Relaxed structures from a DFT study of Ru on Nb's site at the coherent twin boundary on (112) in Nb (Im-3m)

They can include metastable forms and reference structures, such as a clean host or a free molecule. Learned potentials proposed many of the starting structures, and made any amorphous part.

A guest at one site (Nb155Ru), relaxed in r2SCAN with the slip held:
156
Lattice="0 -9.3442 0 8.5832 4.6721 0 0 0 35.1298" pbc="T T T"
Nb 0.508 -7.008 0.678
Nb 3.37 -7.008 0.673
Nb 0.504 -2.336 0.675
Nb 3.361 -2.336 0.676
Nb 6.225 -2.336 0.675
Nb 6.232 2.336 0.669
Nb 2.417 -4.671 2.025
Nb 5.284 -4.67 2.016
Nb 8.14 -4.669 2.019
Nb 2.417 -0.001 2.025
Nb 5.284 -0.002 2.016
Nb 8.14 -0.003 2.019
Nb 1.461 -7.008 3.377
Nb 1.46 -2.336 3.384
Nb 4.319 -2.336 3.377
Nb 7.182 -2.336 3.382
Nb 4.327 2.336 3.356
Nb 7.184 2.336 3.373
Nb 0.502 -4.67 4.735
Nb 3.364 -4.668 4.738
Nb 6.22 -4.668 4.727
Nb 0.502 -0.002 4.735
Nb 3.364 -0.004 4.738
Nb 6.22 -0.004 4.727
Nb 2.4 -7.008 6.055
Nb 2.386 -2.336 6.08
Nb 5.248 -2.336 6.072
Nb 8.123 -2.336 6.109
Nb 5.227 2.336 6.059
Nb 8.115 2.336 6.075
Nb 1.41 -4.707 7.405
Nb 4.284 -4.681 7.4
Nb 7.147 -4.701 7.373
Nb 1.41 0.035 7.405
Nb 4.284 0.009 7.4
Nb 7.147 0.029 7.373
Ru 0.555 -7.008 8.678
Nb 3.35 -7.008 8.751
Nb 0.592 -2.336 8.779
Nb 3.461 -2.336 8.77
Nb 6.394 -2.336 8.75
Nb 6.298 2.336 8.762
Nb 2.017 -4.696 10.109
Nb 4.891 -4.675 10.107
Nb 7.758 -4.649 10.089
Nb 2.017 0.024 10.109
Nb 4.891 0.003 10.107
Nb 7.758 -0.023 10.089
Nb 0.019 -7.008 11.418
Nb 2.88 -7.008 11.519
Nb 0.008 -2.336 11.482
Nb 2.873 -2.336 11.492
Nb 5.742 -2.336 11.475
Nb 5.729 2.336 11.505
Nb 0.95 -4.683 12.795
Nb 3.818 -4.666 12.81
Nb 6.684 -4.658 12.808
Nb 0.95 0.011 12.795
Nb 3.818 -0.006 12.81
Nb 6.684 -0.014 12.808
Nb 1.927 -7.008 14.149
Nb 1.935 -2.336 14.143
Nb 7.661 2.336 14.143
Nb 4.794 -2.336 14.162
Nb 7.654 -2.336 14.151
Nb 4.802 2.336 14.161
Nb 0.028 -4.676 15.501
Nb 2.891 -4.672 15.503
Nb 5.755 -4.67 15.512
Nb 0.028 0.004 15.501
Nb 2.891 0 15.503
Nb 5.755 -0.003 15.512
Nb 0.985 -7.008 16.856
Nb 3.852 -7.008 16.864
Nb 0.982 -2.336 16.853
Nb 3.838 -2.336 16.866
Nb 6.699 -2.336 16.868
Nb 6.711 2.336 16.859
Nb 1.929 -4.674 18.205
Nb 4.79 -4.673 18.213
Nb 7.652 -4.671 18.212
Nb 1.929 0.001 18.205
Nb 4.79 0.001 18.213
Nb 7.652 -0.001 18.212
Nb 0.016 -7.008 19.558
Nb 2.877 -7.008 19.554
Nb 0.014 -2.336 19.556
Nb 2.872 -2.336 19.556
Nb 5.736 -2.336 19.56
Nb 5.739 2.336 19.56
Nb 0.969 -4.672 20.911
Nb 3.829 -4.673 20.913
Nb 6.691 -4.672 20.915
Nb 0.969 0 20.911
Nb 3.829 0.001 20.913
Nb 6.691 0 20.915
Nb 1.925 -7.008 22.267
Nb 1.924 -2.336 22.267
Nb 4.786 -2.336 22.269
Nb 7.648 -2.336 22.269
Nb 4.785 2.336 22.271
Nb 7.646 2.336 22.27
Nb 0.039 -4.672 23.615
Nb 2.898 -4.672 23.613
Nb 5.76 -4.672 23.616
Nb 0.039 0 23.615
Nb 2.898 0 23.613
Nb 5.76 0 23.616
Nb 0.981 -7.008 24.94
Nb 3.841 -7.008 24.94
Nb 0.982 -2.336 24.939
Nb 3.843 -2.336 24.938
Nb 6.704 -2.336 24.94
Nb 6.703 2.336 24.941
Nb 1.823 -4.672 26.323
Nb 4.685 -4.672 26.323
Nb 7.546 -4.672 26.323
Nb 1.823 0 26.323
Nb 4.685 0 26.323
Nb 7.546 0 26.323
Nb 0.394 -7.008 27.688
Nb 3.256 -7.008 27.689
Nb 0.396 -2.336 27.688
Nb 3.258 -2.336 27.689
Nb 6.118 -2.336 27.689
Nb 6.117 2.336 27.688
Nb 2.416 -4.671 29.071
Nb 5.277 -4.671 29.071
Nb 8.139 -4.672 29.071
Nb 2.416 -0.001 29.071
Nb 5.277 -0.001 29.071
Nb 8.139 0 29.071
Nb 1.474 -7.008 30.397
Nb 1.471 -2.336 30.397
Nb 4.334 -2.336 30.398
Nb 7.196 -2.336 30.396
Nb 4.334 2.336 30.397
Nb 7.194 2.336 30.395
Nb 0.5 -4.672 31.744
Nb 3.361 -4.672 31.744
Nb 6.222 -4.67 31.742
Nb 0.5 0 31.744
Nb 3.361 -0.001 31.744
Nb 6.222 -0.002 31.742
Nb 2.409 -7.008 33.102
Nb 2.405 -2.336 33.1
Nb 5.266 -2.336 33.099
Nb 8.131 -2.336 33.098
Nb 5.269 2.336 33.097
Nb 8.128 2.336 33.097
Nb 1.45 -4.673 34.456
Nb 4.311 -4.671 34.453
Nb 7.174 -4.671 34.452
Nb 1.45 0.001 34.456
Nb 4.311 -0.001 34.453
Nb 7.174 -0.001 34.452

A guest at one site (Nb155Ru), relaxed in r2SCAN with the slip held:
156
Lattice="0 -9.3442 0 8.5832 4.6721 0 0 0 35.1298" pbc="T T T"
Nb 0.501 -7.009 0.669
Nb 3.363 -7.008 0.673
Nb 0.501 -2.335 0.669
Nb 3.363 -2.336 0.673
Nb 6.227 -2.334 0.672
Nb 6.227 2.334 0.672
Nb 2.424 -4.672 2.021
Nb 5.277 -4.672 2.016
Nb 8.136 -4.672 2.02
Nb 2.412 0 2.023
Nb 5.283 0 2.002
Nb 8.145 0 2.024
Nb 1.456 -7.007 3.369
Nb 1.456 -2.337 3.369
Nb 4.319 -2.334 3.38
Nb 7.183 -2.343 3.378
Nb 4.319 2.334 3.38
Nb 7.183 2.343 3.378
Nb 0.509 -4.672 4.727
Nb 3.367 -4.672 4.723
Nb 6.23 -4.672 4.722
Nb 3.359 0 4.712
Nb 6.199 0 4.719
Nb 0.525 0 4.757
Nb 2.375 -7.045 6.068
Nb 2.375 -2.3 6.068
Nb 5.249 -2.34 6.07
Nb 8.108 -2.329 6.052
Nb 5.249 2.34 6.07
Nb 8.108 2.329 6.052
Ru 1.43 0 7.348
Nb 1.44 -4.672 7.374
Nb 4.286 -4.672 7.371
Nb 7.214 -4.672 7.381
Nb 4.236 0 7.387
Nb 7.161 0 7.374
Nb 0.6 -7.046 8.713
Nb 0.6 -2.298 8.713
Nb 3.44 -7.007 8.758
Nb 3.44 -2.337 8.758
Nb 6.314 -2.333 8.751
Nb 6.314 2.333 8.751
Nb 2.018 -4.672 10.095
Nb 4.894 -4.672 10.118
Nb 7.73 -4.672 10.124
Nb 2.021 0 10.068
Nb 4.898 0 10.103
Nb 7.766 0 10.104
Nb 0.008 -7.011 11.478
Nb 2.867 -7.023 11.487
Nb 0.008 -2.333 11.478
Nb 2.867 -2.321 11.487
Nb 5.731 -2.336 11.494
Nb 5.731 2.336 11.494
Nb 0.953 -4.672 12.803
Nb 3.815 -4.672 12.812
Nb 6.672 -4.672 12.821
Nb 0.957 0 12.798
Nb 3.819 0 12.807
Nb 6.68 0 12.82
Nb 1.932 -7.011 14.147
Nb 1.932 -2.333 14.147
Nb 4.792 -2.335 14.156
Nb 7.655 -2.337 14.159
Nb 4.792 2.335 14.156
Nb 7.655 2.337 14.159
Nb 0.028 -4.672 15.507
Nb 2.889 -4.672 15.504
Nb 5.751 -4.672 15.515
Nb 0.029 0 15.51
Nb 2.886 0 15.509
Nb 5.748 0 15.515
Nb 0.983 -7.008 16.863
Nb 3.843 -7.008 16.866
Nb 0.983 -2.336 16.863
Nb 3.843 -2.336 16.866
Nb 6.705 -2.336 16.869
Nb 6.705 2.336 16.869
Nb 1.931 -4.672 18.209
Nb 4.792 -4.672 18.215
Nb 7.653 -4.672 18.218
Nb 1.929 0 18.212
Nb 4.791 0 18.214
Nb 7.653 0 18.213
Nb 0.016 -7.007 19.562
Nb 2.876 -7.008 19.559
Nb 0.016 -2.337 19.562
Nb 2.876 -2.336 19.559
Nb 5.738 -2.336 19.562
Nb 5.738 2.336 19.562
Nb 0.972 -4.672 20.916
Nb 3.832 -4.672 20.916
Nb 6.694 -4.672 20.918
Nb 0.971 0 20.917
Nb 3.832 0 20.916
Nb 6.694 0 20.917
Nb 1.928 -7.008 22.271
Nb 1.928 -2.336 22.271
Nb 4.789 -2.336 22.271
Nb 7.65 -2.336 22.273
Nb 4.789 2.336 22.271
Nb 7.65 2.336 22.273
Nb 0.04 -4.672 23.617
Nb 2.901 -4.672 23.616
Nb 5.762 -4.672 23.617
Nb 0.041 0 23.618
Nb 2.902 0 23.616
Nb 5.762 0 23.617
Nb 0.984 -7.008 24.943
Nb 3.845 -7.008 24.942
Nb 0.984 -2.336 24.943
Nb 3.845 -2.336 24.942
Nb 6.706 -2.336 24.943
Nb 6.706 2.336 24.943
Nb 1.826 -4.672 26.325
Nb 4.687 -4.672 26.325
Nb 7.548 -4.672 26.325
Nb 1.826 0 26.325
Nb 4.687 0 26.326
Nb 7.548 0 26.325
Nb 0.395 -7.009 27.691
Nb 3.256 -7.008 27.69
Nb 0.395 -2.336 27.691
Nb 3.256 -2.336 27.69
Nb 6.116 -2.337 27.689
Nb 6.116 2.337 27.689
Nb 2.413 -4.672 29.073
Nb 5.276 -4.672 29.074
Nb 8.137 -4.672 29.074
Nb 2.415 0 29.072
Nb 5.276 0 29.073
Nb 8.136 0 29.071
Nb 1.47 -7.008 30.399
Nb 1.47 -2.336 30.399
Nb 4.332 -2.336 30.398
Nb 7.192 -2.337 30.398
Nb 4.332 2.336 30.398
Nb 7.192 2.337 30.398
Nb 0.496 -4.672 31.744
Nb 3.357 -4.672 31.743
Nb 6.219 -4.672 31.745
Nb 0.498 0 31.743
Nb 3.361 0 31.744
Nb 6.22 0 31.742
Nb 2.402 -7.009 33.099
Nb 2.402 -2.335 33.099
Nb 5.263 -2.336 33.098
Nb 8.126 -2.336 33.098
Nb 5.263 2.336 33.098
Nb 8.126 2.336 33.098
Nb 1.45 -4.672 34.456
Nb 4.307 -4.672 34.455
Nb 7.167 -4.672 34.458
Nb 1.45 0 34.456
Nb 4.311 0 34.455
Nb 7.173 0 34.455

A guest at one site (Nb155Ru), relaxed in r2SCAN with the slip held:
156
Lattice="0 -9.3442 0 8.5832 4.6721 0 0 0 35.1298" pbc="T T T"
Nb 0.506 -7.008 0.682
Nb 3.362 -7.008 0.68
Nb 0.51 -2.336 0.681
Nb 3.37 -2.336 0.681
Nb 6.226 -2.336 0.673
Nb 6.23 2.336 0.654
Nb 2.417 -4.671 2.024
Nb 5.277 -4.673 2.025
Nb 8.143 -4.665 2.022
Nb 2.417 -0.001 2.024
Nb 5.277 0.001 2.025
Nb 8.143 -0.007 2.022
Nb 1.483 -7.008 3.419
Nb 1.459 -2.336 3.383
Nb 4.316 -2.336 3.37
Nb 7.185 -2.336 3.373
Nb 4.315 2.336 3.354
Nb 7.158 2.336 3.361
Nb 0.496 -4.665 4.714
Nb 3.346 -4.712 4.734
Nb 6.222 -4.668 4.721
Nb 0.496 -0.007 4.714
Nb 3.346 0.04 4.734
Nb 6.222 -0.004 4.721
Ru 2.387 -7.008 6.04
Nb 5.244 -2.336 6.04
Nb 5.199 2.336 6.046
Nb 2.387 -2.336 6.054
Nb 8.159 -2.336 6.05
Nb 8.11 2.336 6.064
Nb 1.445 -4.702 7.343
Nb 1.445 0.03 7.343
Nb 4.289 -4.676 7.372
Nb 7.154 -4.68 7.37
Nb 4.289 0.004 7.372
Nb 7.154 0.008 7.37
Nb 0.588 -7.008 8.744
Nb 3.403 -7.008 8.684
Nb 3.445 -2.336 8.737
Nb 6.333 -2.336 8.742
Nb 6.278 2.336 8.741
Nb 0.583 -2.336 8.753
Nb 2.031 -4.679 10.097
Nb 4.886 -4.673 10.093
Nb 7.756 -4.674 10.102
Nb 2.031 0.007 10.097
Nb 4.886 0.001 10.093
Nb 7.756 0.002 10.102
Nb 0.011 -7.008 11.497
Nb 2.866 -7.008 11.478
Nb 0.012 -2.336 11.486
Nb 2.874 -2.336 11.479
Nb 5.738 -2.336 11.485
Nb 5.732 2.336 11.489
Nb 0.957 -4.672 12.813
Nb 3.817 -4.674 12.806
Nb 6.678 -4.67 12.811
Nb 0.957 0 12.813
Nb 3.817 0.002 12.806
Nb 6.678 -0.002 12.811
Nb 1.933 -7.008 14.154
Nb 1.932 -2.336 14.153
Nb 4.791 -2.336 14.151
Nb 7.653 -2.336 14.16
Nb 4.792 2.336 14.151
Nb 7.653 2.336 14.153
Nb 0.027 -4.672 15.513
Nb 2.889 -4.672 15.509
Nb 5.749 -4.673 15.509
Nb 0.027 0 15.513
Nb 2.889 0 15.509
Nb 5.749 0.001 15.509
Nb 0.983 -7.008 16.869
Nb 3.845 -7.008 16.865
Nb 0.983 -2.336 16.866
Nb 3.844 -2.336 16.864
Nb 6.705 -2.336 16.868
Nb 6.705 2.336 16.867
Nb 1.929 -4.672 18.215
Nb 4.79 -4.672 18.212
Nb 7.652 -4.672 18.215
Nb 1.929 0 18.215
Nb 4.79 0 18.212
Nb 7.652 0 18.215
Nb 0.015 -7.008 19.562
Nb 2.876 -7.008 19.562
Nb 0.015 -2.336 19.563
Nb 2.876 -2.336 19.562
Nb 5.736 -2.336 19.561
Nb 5.736 2.336 19.561
Nb 0.971 -4.672 20.918
Nb 3.832 -4.672 20.918
Nb 6.692 -4.672 20.917
Nb 0.971 0 20.918
Nb 3.832 0 20.918
Nb 6.692 0 20.917
Nb 1.927 -7.008 22.273
Nb 1.926 -2.336 22.274
Nb 4.788 -2.336 22.273
Nb 7.649 -2.336 22.273
Nb 4.788 2.336 22.273
Nb 7.648 2.336 22.273
Nb 0.039 -4.672 23.619
Nb 2.9 -4.672 23.619
Nb 5.761 -4.672 23.619
Nb 0.039 0 23.619
Nb 2.9 0 23.619
Nb 5.761 0 23.619
Nb 0.982 -7.008 24.944
Nb 3.844 -7.008 24.945
Nb 0.983 -2.336 24.945
Nb 3.844 -2.336 24.945
Nb 6.705 -2.336 24.944
Nb 6.705 2.336 24.944
Nb 1.825 -4.673 26.327
Nb 4.686 -4.672 26.328
Nb 7.547 -4.672 26.327
Nb 1.825 0 26.327
Nb 4.686 0 26.328
Nb 7.547 0 26.327
Nb 0.395 -7.008 27.693
Nb 3.256 -7.008 27.693
Nb 0.395 -2.336 27.692
Nb 3.256 -2.336 27.693
Nb 6.118 -2.336 27.693
Nb 6.118 2.336 27.692
Nb 2.416 -4.672 29.077
Nb 5.277 -4.672 29.076
Nb 8.138 -4.672 29.075
Nb 2.416 0 29.077
Nb 5.277 0 29.076
Nb 8.138 0 29.075
Nb 1.474 -7.008 30.4
Nb 1.472 -2.336 30.401
Nb 4.332 -2.336 30.401
Nb 7.195 -2.336 30.401
Nb 4.336 2.336 30.402
Nb 7.196 2.336 30.4
Nb 0.501 -4.673 31.745
Nb 3.361 -4.672 31.749
Nb 6.222 -4.672 31.746
Nb 0.501 0 31.745
Nb 3.361 0 31.749
Nb 6.222 0 31.746
Nb 2.407 -7.008 33.107
Nb 2.409 -2.336 33.106
Nb 5.265 -2.336 33.102
Nb 8.126 -2.336 33.105
Nb 5.269 2.336 33.102
Nb 8.133 2.336 33.102
Nb 1.449 -4.673 34.459
Nb 4.311 -4.671 34.461
Nb 7.177 -4.673 34.456
Nb 1.449 0.001 34.459
Nb 4.311 -0.001 34.461
Nb 7.177 0.001 34.456

A guest at one site (Nb155Ru), relaxed in r2SCAN with the slip held:
156
Lattice="0 -9.3442 0 8.5832 4.6721 0 0 0 35.1298" pbc="T T T"
Nb 3.346 -7.052 0.687
Nb 0.495 -6.998 0.661
Nb 0.495 -2.346 0.661
Nb 3.346 -2.293 0.687
Nb 6.22 -2.342 0.67
Nb 6.22 2.342 0.67
Nb 2.412 -4.672 1.999
Nb 5.268 -4.672 1.997
Nb 8.184 -4.672 2.006
Ru 2.406 0 2
Nb 5.218 0 1.999
Nb 8.138 0 2.007
Nb 1.468 -7.052 3.322
Nb 1.468 -2.292 3.322
Nb 7.178 -2.329 3.344
Nb 7.178 2.329 3.344
Nb 4.316 -2.341 3.35
Nb 4.316 2.341 3.35
Nb 3.34 0 4.644
Nb 0.5 -4.672 4.69
Nb 3.352 -4.672 4.686
Nb 6.236 -4.672 4.702
Nb 0.5 0 4.702
Nb 6.217 0 4.691
Nb 2.386 -7.01 6.027
Nb 2.386 -2.335 6.027
Nb 5.242 -2.329 6.03
Nb 8.11 -2.335 6.029
Nb 5.242 2.329 6.03
Nb 8.11 2.335 6.029
Nb 1.442 0 7.348
Nb 1.438 -4.672 7.354
Nb 4.295 -4.672 7.353
Nb 7.156 -4.672 7.371
Nb 4.298 0 7.353
Nb 7.163 0 7.36
Nb 0.597 -7.009 8.736
Nb 3.457 -7.01 8.74
Nb 0.597 -2.335 8.736
Nb 3.457 -2.334 8.74
Nb 6.315 -2.336 8.739
Nb 6.315 2.336 8.739
Nb 2.027 -4.672 10.105
Nb 4.886 -4.672 10.104
Nb 7.748 -4.672 10.106
Nb 2.027 0 10.101
Nb 4.892 0 10.107
Nb 7.751 0 10.104
Nb 0.01 -7.008 11.487
Nb 2.871 -7.009 11.488
Nb 0.01 -2.336 11.487
Nb 2.871 -2.335 11.488
Nb 5.732 -2.336 11.49
Nb 5.732 2.336 11.49
Nb 0.954 -4.672 12.814
Nb 3.815 -4.672 12.814
Nb 6.676 -4.672 12.815
Nb 0.954 0 12.812
Nb 3.816 0 12.815
Nb 6.677 0 12.815
Nb 1.929 -7.008 14.159
Nb 1.929 -2.336 14.159
Nb 4.789 -2.336 14.16
Nb 7.651 -2.336 14.16
Nb 4.789 2.336 14.16
Nb 7.651 2.336 14.16
Nb 0.024 -4.672 15.515
Nb 2.885 -4.672 15.516
Nb 5.747 -4.672 15.516
Nb 0.025 0 15.516
Nb 2.886 0 15.516
Nb 5.747 0 15.516
Nb 0.981 -7.008 16.872
Nb 3.842 -7.008 16.872
Nb 0.981 -2.336 16.872
Nb 3.842 -2.336 16.872
Nb 6.703 -2.336 16.872
Nb 6.703 2.336 16.872
Nb 1.928 -4.672 18.219
Nb 4.79 -4.672 18.219
Nb 7.651 -4.672 18.22
Nb 1.928 0 18.22
Nb 4.79 0 18.22
Nb 7.651 0 18.22
Nb 0.015 -7.008 19.568
Nb 2.876 -7.008 19.568
Nb 0.015 -2.336 19.568
Nb 2.876 -2.336 19.568
Nb 5.737 -2.336 19.568
Nb 5.737 2.336 19.568
Nb 0.972 -4.672 20.924
Nb 3.832 -4.672 20.924
Nb 6.693 -4.672 20.924
Nb 0.971 0 20.924
Nb 3.833 0 20.924
Nb 6.694 0 20.924
Nb 1.929 -7.008 22.28
Nb 1.929 -2.336 22.28
Nb 4.79 -2.336 22.28
Nb 7.651 -2.336 22.28
Nb 4.79 2.336 22.28
Nb 7.651 2.336 22.28
Nb 0.042 -4.672 23.626
Nb 2.902 -4.672 23.626
Nb 5.763 -4.672 23.625
Nb 0.042 0 23.626
Nb 2.903 0 23.626
Nb 5.764 0 23.626
Nb 0.986 -7.008 24.951
Nb 3.847 -7.008 24.952
Nb 0.986 -2.336 24.951
Nb 3.847 -2.336 24.952
Nb 6.708 -2.337 24.951
Nb 6.708 2.337 24.951
Nb 1.83 -4.672 26.335
Nb 4.69 -4.672 26.335
Nb 7.551 -4.672 26.335
Nb 1.83 0 26.333
Nb 4.691 0 26.335
Nb 7.552 0 26.334
Nb 0.4 -7.009 27.699
Nb 3.259 -7.009 27.701
Nb 0.4 -2.336 27.699
Nb 3.259 -2.335 27.701
Nb 6.12 -2.336 27.7
Nb 6.12 2.336 27.7
Nb 2.418 -4.672 29.085
Nb 5.277 -4.672 29.083
Nb 8.139 -4.672 29.087
Nb 2.418 0 29.086
Nb 5.28 0 29.084
Nb 8.142 0 29.083
Nb 1.473 -7.009 30.409
Nb 1.473 -2.335 30.409
Nb 4.334 -2.336 30.412
Nb 7.199 -2.336 30.408
Nb 4.334 2.336 30.412
Nb 7.199 2.336 30.408
Nb 6.224 0 31.737
Nb 0.504 -4.672 31.757
Nb 3.364 -4.672 31.757
Nb 6.221 -4.672 31.753
Nb 0.5 0 31.762
Nb 3.357 0 31.76
Nb 2.401 -7.008 33.112
Nb 2.401 -2.336 33.112
Nb 5.261 -2.335 33.114
Nb 8.127 -2.343 33.108
Nb 5.261 2.335 33.114
Nb 8.127 2.343 33.108
Nb 4.308 0 34.446
Nb 7.148 0 34.448
Nb 1.453 -4.672 34.462
Nb 4.306 -4.672 34.459
Nb 7.173 -4.672 34.457
Nb 1.47 0 34.511

A guest at one site (Nb155Ru), relaxed in r2SCAN with the slip held:
156
Lattice="0 -9.3442 0 8.5832 4.6721 0 0 0 35.1298" pbc="T T T"
Ru 0.498 -7.008 0.657
Nb 3.308 -7.008 0.653
Nb 0.498 -2.336 0.657
Nb 3.355 -2.336 0.651
Nb 6.271 -2.336 0.661
Nb 6.224 2.336 0.663
Nb 2.412 -4.663 1.994
Nb 5.272 -4.679 1.99
Nb 8.146 -4.628 1.973
Nb 2.412 -0.009 1.994
Nb 5.272 0.007 1.99
Nb 8.146 -0.044 1.973
Nb 1.431 -7.008 3.287
Nb 1.448 -2.336 3.335
Nb 4.332 -2.336 3.349
Nb 4.31 2.336 3.339
Nb 7.178 2.336 3.338
Nb 7.176 -2.336 3.35
Nb 0.498 -4.672 4.684
Nb 3.355 -4.679 4.687
Nb 6.221 -4.672 4.684
Nb 0.498 0 4.684
Nb 3.355 0.007 4.687
Nb 6.221 0 4.684
Nb 2.382 -7.008 6.027
Nb 2.379 -2.336 6.031
Nb 5.241 -2.336 6.048
Nb 8.108 -2.336 6.026
Nb 5.245 2.336 6.034
Nb 8.102 2.336 6.03
Nb 1.44 -4.672 7.358
Nb 4.298 -4.672 7.36
Nb 7.163 -4.672 7.355
Nb 1.44 0 7.358
Nb 4.298 0 7.36
Nb 7.163 0 7.355
Nb 0.597 -7.008 8.737
Nb 3.458 -7.008 8.737
Nb 0.594 -2.336 8.739
Nb 3.453 -2.336 8.741
Nb 6.316 -2.336 8.741
Nb 6.319 2.336 8.741
Nb 2.027 -4.673 10.107
Nb 4.89 -4.673 10.108
Nb 7.75 -4.671 10.106
Nb 2.027 0.001 10.107
Nb 4.89 0.001 10.108
Nb 7.75 -0.001 10.106
Nb 0.011 -7.008 11.489
Nb 2.872 -7.008 11.49
Nb 0.009 -2.336 11.489
Nb 2.871 -2.336 11.49
Nb 5.733 -2.336 11.49
Nb 5.733 2.336 11.491
Nb 0.954 -4.672 12.815
Nb 3.815 -4.672 12.816
Nb 6.676 -4.672 12.815
Nb 0.954 0 12.815
Nb 3.815 0 12.816
Nb 6.676 0 12.815
Nb 1.929 -7.008 14.161
Nb 1.928 -2.336 14.161
Nb 4.789 -2.336 14.162
Nb 7.651 -2.336 14.162
Nb 4.79 2.336 14.162
Nb 7.651 2.336 14.161
Nb 0.024 -4.672 15.517
Nb 2.885 -4.672 15.518
Nb 5.747 -4.672 15.518
Nb 0.024 0 15.517
Nb 2.885 0 15.518
Nb 5.747 0 15.518
Nb 0.981 -7.008 16.874
Nb 3.842 -7.008 16.874
Nb 0.981 -2.336 16.873
Nb 3.842 -2.336 16.874
Nb 6.703 -2.336 16.874
Nb 6.703 2.336 16.874
Nb 1.929 -4.672 18.222
Nb 4.79 -4.672 18.222
Nb 7.651 -4.672 18.222
Nb 1.929 0 18.222
Nb 4.79 0 18.222
Nb 7.651 0 18.222
Nb 0.015 -7.008 19.57
Nb 2.876 -7.008 19.57
Nb 0.015 -2.336 19.571
Nb 2.876 -2.336 19.57
Nb 5.737 -2.336 19.57
Nb 5.737 2.336 19.57
Nb 0.971 -4.672 20.926
Nb 3.833 -4.672 20.926
Nb 6.694 -4.672 20.926
Nb 0.971 0 20.926
Nb 3.833 0 20.926
Nb 6.694 0 20.926
Nb 1.928 -7.008 22.282
Nb 1.928 -2.336 22.282
Nb 4.789 -2.336 22.281
Nb 7.65 -2.336 22.282
Nb 4.79 2.336 22.282
Nb 7.651 2.336 22.282
Nb 0.042 -4.672 23.628
Nb 2.903 -4.672 23.628
Nb 5.764 -4.672 23.627
Nb 0.042 0 23.628
Nb 2.903 0 23.628
Nb 5.764 0 23.627
Nb 0.985 -7.008 24.954
Nb 3.847 -7.008 24.954
Nb 0.987 -2.336 24.954
Nb 3.846 -2.336 24.953
Nb 6.707 -2.336 24.954
Nb 6.708 2.336 24.954
Nb 1.829 -4.673 26.338
Nb 4.689 -4.672 26.336
Nb 7.552 -4.671 26.337
Nb 1.829 0.001 26.338
Nb 4.689 -0.001 26.336
Nb 7.552 -0.001 26.337
Nb 0.399 -7.008 27.707
Nb 3.263 -7.008 27.703
Nb 0.402 -2.336 27.705
Nb 3.26 -2.336 27.703
Nb 6.121 -2.336 27.706
Nb 6.126 2.336 27.703
Nb 2.416 -4.672 29.088
Nb 5.281 -4.673 29.084
Nb 8.139 -4.672 29.086
Nb 2.416 0 29.088
Nb 5.281 0 29.084
Nb 8.139 0 29.086
Nb 1.471 -7.008 30.418
Nb 1.478 -2.336 30.414
Nb 4.335 -2.336 30.409
Nb 7.197 -2.336 30.417
Nb 4.339 2.336 30.396
Nb 7.2 2.336 30.413
Nb 0.497 -4.672 31.759
Nb 3.358 -4.672 31.76
Nb 6.224 -4.665 31.757
Nb 0.497 0 31.759
Nb 3.358 0 31.76
Nb 6.224 -0.007 31.757
Nb 2.403 -7.008 33.094
Nb 2.401 -2.336 33.106
Nb 5.269 -2.336 33.104
Nb 5.247 2.336 33.095
Nb 8.131 2.336 33.109
Nb 8.148 -2.336 33.156
Nb 7.167 -4.682 34.45
Nb 7.167 0.009 34.45
Nb 1.433 -4.716 34.471
Nb 4.307 -4.665 34.454
Nb 1.433 0.044 34.471
Nb 4.307 -0.007 34.454
